Relaxed structures from a DFT study of SiH4 adsorbed on GaN(0001), with three F for every four top Ga atoms

They can include metastable forms and reference structures, such as a clean host or a free molecule. Learned potentials proposed many of the starting structures, and made any amorphous part.

A slab (F9Ga48H13N48Si), relaxed in r2SCAN+rVV10 with the first 57 atoms held:
119
Lattice="11.0056 0 0 -5.5028 9.5311 0 0 0 28" pbc="T T F"
H 1.827 0.012 5
H -0.903 1.589 5
H 1.827 3.165 5
H 7.33 3.189 5
H 4.599 4.766 5
H 7.33 6.342 5
H 1.827 6.366 5
H -0.903 7.943 5
H 1.827 9.519 5
N 7.339 0.003 6.02
N 4.586 1.589 5.953
N 10.085 1.589 6.02
N 1.836 3.18 6.02
N 7.339 3.174 6.02
N -0.917 4.766 5.953
N 4.582 4.766 6.02
N -3.667 6.357 6.02
N 1.836 6.351 6.02
N -0.921 7.943 6.02
N 4.586 7.943 5.953
N -3.667 9.528 6.02
Ga 3.708 0.068 6.603
Ga 0.917 1.589 6.64
Ga 6.341 1.589 6.603
Ga 3.708 3.109 6.603
Ga -1.795 3.245 6.603
Ga 0.839 4.766 6.603
Ga 6.42 4.766 6.64
Ga -1.795 6.286 6.603
Ga 3.708 6.422 6.603
Ga 0.917 7.943 6.64
Ga 6.341 7.943 6.603
Ga 3.708 9.463 6.603
N 3.668 0 8.559
N 9.171 0 8.559
N 0.917 1.589 8.559
N 6.42 1.589 8.559
N -1.834 3.177 8.559
N 3.668 3.177 8.559
N 0.917 4.766 8.559
N 6.42 4.766 8.559
N -1.834 6.354 8.559
N 3.668 6.354 8.559
N -4.586 7.943 8.559
N 0.917 7.943 8.559
Ga 1.834 0 9.197
Ga 7.337 0 9.197
Ga -0.917 1.589 9.197
Ga 4.586 1.589 9.197
Ga 1.834 3.177 9.197
Ga 7.337 3.177 9.197
Ga -0.917 4.766 9.197
Ga 4.586 4.766 9.197
Ga -3.668 6.354 9.197
Ga 1.834 6.354 9.197
Ga -0.917 7.943 9.197
Ga 4.586 7.943 9.197
N 1.836 0.004 11.149
N 4.611 1.595 11.122
N 1.815 3.157 11.132
N 7.343 3.178 11.148
N -0.921 4.742 11.126
N 4.566 4.774 11.114
N -3.684 6.383 11.105
N -0.888 7.931 11.104
N 7.33 0.005 11.179
N -0.913 1.588 11.184
N 1.836 6.358 11.155
N 4.585 7.941 11.182
Ga 3.658 3.169 11.726
Ga 6.409 4.788 11.706
Ga -1.838 6.351 11.691
Ga -1.803 9.522 11.72
Ga 9.166 0 11.841
Ga 6.421 1.609 11.842
Ga 9.166 3.182 11.842
Ga 0.912 4.756 11.774
Ga 3.665 6.344 11.825
Ga 0.914 7.938 11.829
Ga -4.577 7.956 11.833
Ga 0.927 1.576 11.854
N 3.648 3.161 13.63
N 6.37 4.861 13.589
N -1.861 6.344 13.57
N -1.705 9.498 13.607
N 0.894 4.73 13.701
N 0.96 1.548 13.843
N 6.414 1.661 13.845
N 9.143 3.21 13.837
N 3.656 6.305 13.817
N 0.898 7.915 13.803
N -4.546 7.97 13.826
N 3.652 9.525 13.81
Ga 4.521 1.607 14.326
Ga 4.601 4.67 14.291
Ga -0.937 4.855 14.342
Ga -3.611 6.332 14.308
Ga -0.981 7.848 14.345
Ga 7.304 0.014 14.422
Ga -0.913 1.592 14.432
Ga 1.87 3.177 14.382
Ga 7.252 3.368 14.411
Ga 1.785 6.292 14.395
Ga 4.598 7.93 14.407
Ga -3.448 9.517 14.423
F 7.902 4.979 15.649
F -2.47 8.059 15.64
F 3.155 1.306 15.68
F 5.446 3.615 15.673
F -0.372 6.069 15.698
F 2.266 4.009 15.939
H 2.099 6.7 16.079
F -0.858 1.752 16.189
F 4.664 7.737 16.173
F 1.503 9.484 16.169
H 3.715 5.59 17.499
Si 2.481 6.386 17.546
H 1.314 5.65 18.059
H 2.631 7.73 18.124

A slab (F9Ga48H13N48Si), relaxed in r2SCAN+rVV10 with the first 57 atoms held:
119
Lattice="11.0056 0 0 -5.5028 9.5311 0 0 0 28" pbc="T T F"
H 1.827 0.012 5
H -0.903 1.589 5
H 1.827 3.165 5
H 7.33 3.189 5
H 4.599 4.766 5
H 7.33 6.342 5
H 1.827 6.366 5
H -0.903 7.943 5
H 1.827 9.519 5
N 7.339 0.003 6.02
N 4.586 1.589 5.953
N 10.085 1.589 6.02
N 1.836 3.18 6.02
N 7.339 3.174 6.02
N -0.917 4.766 5.953
N 4.582 4.766 6.02
N -3.667 6.357 6.02
N 1.836 6.351 6.02
N -0.921 7.943 6.02
N 4.586 7.943 5.953
N -3.667 9.528 6.02
Ga 3.708 0.068 6.603
Ga 0.917 1.589 6.64
Ga 6.341 1.589 6.603
Ga 3.708 3.109 6.603
Ga -1.795 3.245 6.603
Ga 0.839 4.766 6.603
Ga 6.42 4.766 6.64
Ga -1.795 6.286 6.603
Ga 3.708 6.422 6.603
Ga 0.917 7.943 6.64
Ga 6.341 7.943 6.603
Ga 3.708 9.463 6.603
N 3.668 0 8.559
N 9.171 0 8.559
N 0.917 1.589 8.559
N 6.42 1.589 8.559
N -1.834 3.177 8.559
N 3.668 3.177 8.559
N 0.917 4.766 8.559
N 6.42 4.766 8.559
N -1.834 6.354 8.559
N 3.668 6.354 8.559
N -4.586 7.943 8.559
N 0.917 7.943 8.559
Ga 1.834 0 9.197
Ga 7.337 0 9.197
Ga -0.917 1.589 9.197
Ga 4.586 1.589 9.197
Ga 1.834 3.177 9.197
Ga 7.337 3.177 9.197
Ga -0.917 4.766 9.197
Ga 4.586 4.766 9.197
Ga -3.668 6.354 9.197
Ga 1.834 6.354 9.197
Ga -0.917 7.943 9.197
Ga 4.586 7.943 9.197
N 1.852 0.01 11.143
N 4.618 1.607 11.124
N 1.824 3.16 11.117
N 7.344 3.167 11.141
N -0.949 4.763 11.119
N 4.574 4.791 11.118
N 7.315 6.38 11.119
N -0.901 7.925 11.134
N -0.899 1.575 11.16
N 1.834 6.354 11.158
N 4.584 7.934 11.175
N 1.818 9.523 11.182
Ga 3.711 0.012 11.736
Ga 3.671 3.191 11.725
Ga 0.887 4.747 11.726
Ga 6.414 4.775 11.732
Ga 0.94 1.582 11.829
Ga 6.426 1.601 11.849
Ga -1.826 3.169 11.797
Ga 3.658 6.345 11.844
Ga -1.868 6.352 11.762
Ga 0.909 7.921 11.85
Ga -4.574 7.97 11.817
Ga 3.663 9.525 11.808
N 3.817 0.038 13.633
N 3.665 3.232 13.618
N 0.815 4.682 13.619
N 6.401 4.792 13.612
N -1.81 3.15 13.748
N -1.935 6.352 13.687
N 0.988 1.582 13.818
N -4.55 8.034 13.789
N 3.663 9.512 13.765
N 6.44 1.629 13.862
N 3.63 6.333 13.868
N 0.887 7.874 13.851
Ga 1.895 3.239 14.302
Ga -1.012 7.897 14.336
Ga 4.616 7.924 14.343
Ga 2.06 0.035 14.399
Ga -0.883 1.571 14.354
Ga 4.545 1.712 14.377
Ga 7.347 3.309 14.37
Ga 4.646 4.724 14.406
Ga -0.996 4.822 14.364
Ga 1.711 6.169 14.419
Ga 7.256 6.334 14.416
Ga 1.82 9.508 14.413
F 3.073 1.459 15.671
F 5.283 3.415 15.682
F 2.377 4.595 15.677
F 8.149 4.569 15.659
F -0.099 5.959 15.686
F 5.888 6.28 15.746
F -2.43 8.159 15.685
F -0.801 1.542 16.137
H 4.219 8.252 16.093
F 1.807 9.385 16.186
H -4.696 8.93 17.061
Si 4.943 8.5 17.429
H 4.93 7.183 18.09
H 4.142 9.515 18.126

A slab (F9Ga48H13N48Si), relaxed in r2SCAN+rVV10 with the first 57 atoms held:
119
Lattice="11.0056 0 0 -5.5028 9.5311 0 0 0 28" pbc="T T F"
H 1.827 0.012 5
H -0.903 1.589 5
H 1.827 3.165 5
H 7.33 3.189 5
H 4.599 4.766 5
H 7.33 6.342 5
H 1.827 6.366 5
H -0.903 7.943 5
H 1.827 9.519 5
N 7.339 0.003 6.02
N 4.586 1.589 5.953
N 10.085 1.589 6.02
N 1.836 3.18 6.02
N 7.339 3.174 6.02
N -0.917 4.766 5.953
N 4.582 4.766 6.02
N -3.667 6.357 6.02
N 1.836 6.351 6.02
N -0.921 7.943 6.02
N 4.586 7.943 5.953
N -3.667 9.528 6.02
Ga 3.708 0.068 6.603
Ga 0.917 1.589 6.64
Ga 6.341 1.589 6.603
Ga 3.708 3.109 6.603
Ga -1.795 3.245 6.603
Ga 0.839 4.766 6.603
Ga 6.42 4.766 6.64
Ga -1.795 6.286 6.603
Ga 3.708 6.422 6.603
Ga 0.917 7.943 6.64
Ga 6.341 7.943 6.603
Ga 3.708 9.463 6.603
N 3.668 0 8.559
N 9.171 0 8.559
N 0.917 1.589 8.559
N 6.42 1.589 8.559
N -1.834 3.177 8.559
N 3.668 3.177 8.559
N 0.917 4.766 8.559
N 6.42 4.766 8.559
N -1.834 6.354 8.559
N 3.668 6.354 8.559
N -4.586 7.943 8.559
N 0.917 7.943 8.559
Ga 1.834 0 9.197
Ga 7.337 0 9.197
Ga -0.917 1.589 9.197
Ga 4.586 1.589 9.197
Ga 1.834 3.177 9.197
Ga 7.337 3.177 9.197
Ga -0.917 4.766 9.197
Ga 4.586 4.766 9.197
Ga -3.668 6.354 9.197
Ga 1.834 6.354 9.197
Ga -0.917 7.943 9.197
Ga 4.586 7.943 9.197
N 1.85 0.015 11.144
N 4.612 1.589 11.117
N 10.077 1.578 11.148
N 1.815 3.169 11.097
N -0.943 4.759 11.121
N 4.594 4.776 11.12
N 1.846 6.358 11.147
N 7.322 6.37 11.15
N -0.896 7.928 11.142
N 7.328 3.179 11.157
N 4.598 7.948 11.168
N 1.822 9.521 11.183
Ga 3.66 3.172 11.686
Ga 0.896 4.756 11.717
Ga 3.708 0.006 11.76
Ga 0.908 1.599 11.777
Ga 6.418 1.595 11.848
Ga 9.164 3.172 11.81
Ga 6.413 4.772 11.8
Ga 3.686 6.348 11.801
Ga -1.842 6.351 11.774
Ga -4.57 7.976 11.817
Ga 3.66 9.524 11.832
Ga 0.92 7.92 11.851
N 3.621 3.177 13.562
N 0.855 4.72 13.618
N 3.778 0.015 13.675
N 0.915 1.628 13.719
N 6.389 4.807 13.75
N -1.863 6.342 13.707
N 6.401 1.604 13.828
N 9.157 3.164 13.752
N 3.704 6.327 13.766
N -4.523 8.045 13.816
N 3.658 9.509 13.794
N 0.928 7.846 13.859
Ga 1.98 0.146 14.31
Ga 1.865 3.223 14.284
Ga 1.858 6.182 14.311
Ga -3.672 6.383 14.305
Ga 10.086 1.587 14.389
Ga 4.52 1.7 14.399
Ga 7.316 3.215 14.449
Ga 4.543 4.655 14.361
Ga -0.943 4.758 14.355
Ga -0.944 7.911 14.397
Ga 4.609 7.941 14.414
Ga 1.814 9.51 14.438
F 2.828 1.465 15.61
F 2.514 4.693 15.592
F 5.016 3.289 15.679
F -0.453 5.263 15.991
H 7.322 6.373 16.004
F -1.654 8.088 16.03
F -0.61 1.543 16.123
F 7.745 3.738 16.095
F 4.79 7.527 16.133
F 1.672 9.491 16.191
Si 7.322 6.262 17.548
H 6.159 5.399 17.813
H -2.372 5.692 17.878
H -3.877 7.666 17.95

A slab (F9Ga48H13N48Si), relaxed in r2SCAN+rVV10 with the first 57 atoms held:
119
Lattice="11.0056 0 0 -5.5028 9.5311 0 0 0 28" pbc="T T F"
H 1.827 0.012 5
H -0.903 1.589 5
H 1.827 3.165 5
H 7.33 3.189 5
H 4.599 4.766 5
H 7.33 6.342 5
H 1.827 6.366 5
H -0.903 7.943 5
H 1.827 9.519 5
N 7.339 0.003 6.02
N 4.586 1.589 5.953
N 10.085 1.589 6.02
N 1.836 3.18 6.02
N 7.339 3.174 6.02
N -0.917 4.766 5.953
N 4.582 4.766 6.02
N -3.667 6.357 6.02
N 1.836 6.351 6.02
N -0.921 7.943 6.02
N 4.586 7.943 5.953
N -3.667 9.528 6.02
Ga 3.708 0.068 6.603
Ga 0.917 1.589 6.64
Ga 6.341 1.589 6.603
Ga 3.708 3.109 6.603
Ga -1.795 3.245 6.603
Ga 0.839 4.766 6.603
Ga 6.42 4.766 6.64
Ga -1.795 6.286 6.603
Ga 3.708 6.422 6.603
Ga 0.917 7.943 6.64
Ga 6.341 7.943 6.603
Ga 3.708 9.463 6.603
N 3.668 0 8.559
N 9.171 0 8.559
N 0.917 1.589 8.559
N 6.42 1.589 8.559
N -1.834 3.177 8.559
N 3.668 3.177 8.559
N 0.917 4.766 8.559
N 6.42 4.766 8.559
N -1.834 6.354 8.559
N 3.668 6.354 8.559
N -4.586 7.943 8.559
N 0.917 7.943 8.559
Ga 1.834 0 9.197
Ga 7.337 0 9.197
Ga -0.917 1.589 9.197
Ga 4.586 1.589 9.197
Ga 1.834 3.177 9.197
Ga 7.337 3.177 9.197
Ga -0.917 4.766 9.197
Ga 4.586 4.766 9.197
Ga -3.668 6.354 9.197
Ga 1.834 6.354 9.197
Ga -0.917 7.943 9.197
Ga 4.586 7.943 9.197
N 4.584 1.573 11.118
N 1.825 3.169 11.118
N 4.6 4.782 11.104
N 1.823 6.34 11.145
N -3.66 6.359 11.145
N 4.6 7.968 11.127
N 1.832 9.499 11.144
N 1.849 0.01 11.155
N 10.076 1.606 11.156
N 7.322 3.18 11.152
N -0.93 4.757 11.165
N -0.905 7.946 11.159
Ga 3.678 3.182 11.693
Ga 3.681 6.373 11.72
Ga 3.691 -0.001 11.834
Ga 9.168 0.008 11.8
Ga 0.91 1.595 11.789
Ga 6.409 1.562 11.758
Ga 9.142 3.182 11.838
Ga 0.909 4.737 11.79
Ga 6.412 4.785 11.787
Ga -1.824 6.364 11.827
Ga 0.916 7.917 11.846
Ga -4.575 7.95 11.789
N 3.698 3.22 13.574
N 3.717 6.4 13.631
N 9.169 0.015 13.74
N 6.383 1.516 13.677
N 0.902 1.615 13.737
N 6.374 4.811 13.746
N -4.56 7.977 13.738
N 3.71 0.023 13.812
N 9.066 3.18 13.845
N 0.916 4.686 13.753
N -1.821 6.368 13.759
N 0.95 7.851 13.828
Ga 1.855 0.048 14.289
Ga 7.153 3.149 14.299
Ga 4.51 4.777 14.307
Ga 1.928 6.229 14.268
Ga 4.601 7.968 14.341
Ga 10.064 1.598 14.4
Ga 4.556 1.706 14.383
Ga 1.948 3.137 14.356
Ga -0.939 4.77 14.412
Ga -3.654 6.377 14.381
Ga 1.833 9.499 14.377
Ga -0.9 7.92 14.579
F 5.581 3.025 15.618
F 2.944 4.928 15.595
F 2.873 2.026 15.679
F 7.187 0.229 16.116
F -0.665 1.507 16.149
F 7.28 6.264 16.139
F 4.441 7.718 16.081
H -0.944 7.971 16.116
F -0.661 4.808 16.151
F -3.955 9.262 16.217
Si 1.172 0.077 17.825
H 1.356 1.525 17.979
H 5.318 9.114 18.064
H -3.291 8.838 18.53
